Relaxed surfaces of Nd2CoRuSi2 (P-4m2)

Miller indices refer to the conventional cell with roughly a = 4.1 Å, c = 7.3 Å. A slab's termination, or an adsorbate's site, needn't be the most stable one. Unless it was free, the lattice is the bulk crystal's, which may come from another functional.

A (001) slab (2 Co, 4 Nd, 2 Ru and 4 Si atoms), relaxed in RPBE:
12
Lattice="4.1111 0 0 0 4.1111 0 0 0 27.3176" pbc="T T F"
Nd 2.056 0 7.794
Si 0 2.056 8.794
Co 0 0 10.022
Ru 2.056 2.056 10.032
Si 2.056 0 11.284
Nd 0 2.056 12.334
Nd 2.056 0 14.983
Si 0 2.056 16.033
Co 0 0 17.296
Ru 2.056 2.056 17.286
Si 2.056 0 18.524
Nd 0 2.056 19.523

A (001) slab with H added as an adsorbate (8 Co, 1 H, 16 Nd, 8 Ru and 16 Si atoms), relaxed in RPBE with the first 24 atoms held:
49
Lattice="8.2223 0 0 0 8.2223 0 0 0 27.3176" pbc="T T F"
Nd 2.056 0 6.544
Nd 6.167 0 6.544
Nd 2.056 4.111 6.544
Nd 6.167 4.111 6.544
Si 0 2.056 7.544
Si 4.111 2.056 7.544
Si 0 6.167 7.544
Si 4.111 6.167 7.544
Co 0 0 8.772
Co 4.111 0 8.772
Ru 2.056 2.056 8.782
Ru 6.167 2.056 8.782
Co 0 4.111 8.772
Co 4.111 4.111 8.772
Ru 2.056 6.167 8.782
Ru 6.167 6.167 8.782
Si 2.056 0 10.034
Si 6.167 0 10.034
Si 2.056 4.111 10.034
Si 6.167 4.111 10.034
Nd 0 2.056 11.084
Nd 4.111 2.056 11.084
Nd 0 6.167 11.084
Nd 4.111 6.167 11.084
Nd 2.056 0 13.737
Nd 2.056 4.111 13.725
Nd 6.167 0 13.753
Nd 6.167 4.111 13.757
Si -0.001 2.064 14.792
Si 4.112 2.064 14.792
Si -0.001 6.159 14.792
Si 4.112 6.159 14.792
Co 4.113 0 16.056
Co 8.221 0 16.056
Ru 6.167 2.048 16.061
Ru 2.056 2.071 16.052
Co 0.005 4.111 16.078
Co 4.106 4.111 16.078
Ru 2.056 6.151 16.052
Ru 6.167 6.174 16.061
Si 2.056 0 17.168
Si 6.167 0 17.309
Si 2.056 4.111 17.323
Si 6.167 4.111 17.287
Nd 4.118 2.069 18.299
Nd 8.215 2.069 18.299
Nd 4.118 6.153 18.299
Nd 8.215 6.153 18.299
H 2.056 0 18.872

A (001) slab with H added as an adsorbate (8 Co, 1 H, 16 Nd, 8 Ru and 16 Si atoms), relaxed in RPBE with the first 24 atoms held:
49
Lattice="8.2223 0 0 0 8.2223 0 0 0 27.3176" pbc="T T F"
Nd 2.056 0 6.544
Nd 6.167 0 6.544
Nd 2.056 4.111 6.544
Nd 6.167 4.111 6.544
Si 0 2.056 7.544
Si 4.111 2.056 7.544
Si 0 6.167 7.544
Si 4.111 6.167 7.544
Co 0 0 8.772
Co 4.111 0 8.772
Ru 2.056 2.056 8.782
Ru 6.167 2.056 8.782
Co 0 4.111 8.772
Co 4.111 4.111 8.772
Ru 2.056 6.167 8.782
Ru 6.167 6.167 8.782
Si 2.056 0 10.034
Si 6.167 0 10.034
Si 2.056 4.111 10.034
Si 6.167 4.111 10.034
Nd 0 2.056 11.084
Nd 4.111 2.056 11.084
Nd 0 6.167 11.084
Nd 4.111 6.167 11.084
Nd 2.063 0 13.734
Nd 6.159 0 13.734
Nd 2.064 4.111 13.732
Nd 6.158 4.111 13.732
Si 0 2.053 14.794
Si 4.111 2.072 14.804
Si 4.111 6.15 14.804
Si 0 6.17 14.794
Co 4.111 0 16.007
Ru 2.045 2.072 16.044
Ru 6.177 2.072 16.044
Co 0 4.111 16.035
Ru 2.045 6.15 16.044
Ru 6.177 6.15 16.044
Co 0 0 16.057
Co 4.111 4.111 16.099
Si 2.084 0 17.219
Si 6.138 0 17.219
Si 2.005 4.111 17.314
Si 6.218 4.111 17.314
Nd 4.111 2.067 18.257
Nd 4.111 6.156 18.257
Nd 0 1.895 18.42
Nd 0 6.327 18.42
H 0 0 19.814

A (001) slab with CO added as an adsorbate (1 C, 8 Co, 16 Nd, 1 O, 8 Ru and 16 Si atoms), relaxed in RPBE with the first 24 atoms held:
50
Lattice="8.2223 0 0 0 8.2223 0 0 0 27.3176" pbc="T T F"
Nd 2.056 0 6.544
Nd 6.167 0 6.544
Nd 2.056 4.111 6.544
Nd 6.167 4.111 6.544
Si 0 2.056 7.544
Si 4.111 2.056 7.544
Si 0 6.167 7.544
Si 4.111 6.167 7.544
Co 0 0 8.772
Co 4.111 0 8.772
Ru 2.056 2.056 8.782
Ru 6.167 2.056 8.782
Co 0 4.111 8.772
Co 4.111 4.111 8.772
Ru 2.056 6.167 8.782
Ru 6.167 6.167 8.782
Si 2.056 0 10.034
Si 6.167 0 10.034
Si 2.056 4.111 10.034
Si 6.167 4.111 10.034
Nd 0 2.056 11.084
Nd 4.111 2.056 11.084
Nd 0 6.167 11.084
Nd 4.111 6.167 11.084
Nd 2.056 0.003 13.735
Nd 2.056 4.117 13.691
Nd 6.167 4.116 13.741
Nd 6.167 8.221 13.725
Si 4.125 2.088 14.795
Si 8.208 2.088 14.795
Si 4.128 6.135 14.797
Si 8.206 6.135 14.797
Co 4.145 0.005 15.979
Co 8.188 0.005 15.979
Ru 2.056 2.087 16.002
Ru 2.056 6.149 16.011
Ru 6.167 2.046 16.057
Co 4.113 4.112 16.077
Co 8.221 4.112 16.077
Ru 6.167 6.175 16.067
Si 2.056 0.005 17.08
Si 6.167 0.005 17.298
Si 2.056 4.114 17.281
Si 6.167 4.104 17.31
Nd 0.148 1.979 18.422
Nd 3.963 1.979 18.422
Nd 0.088 6.229 18.355
Nd 4.023 6.229 18.355
C 2.056 8.174 19.03
O 2.056 1.099 19.767
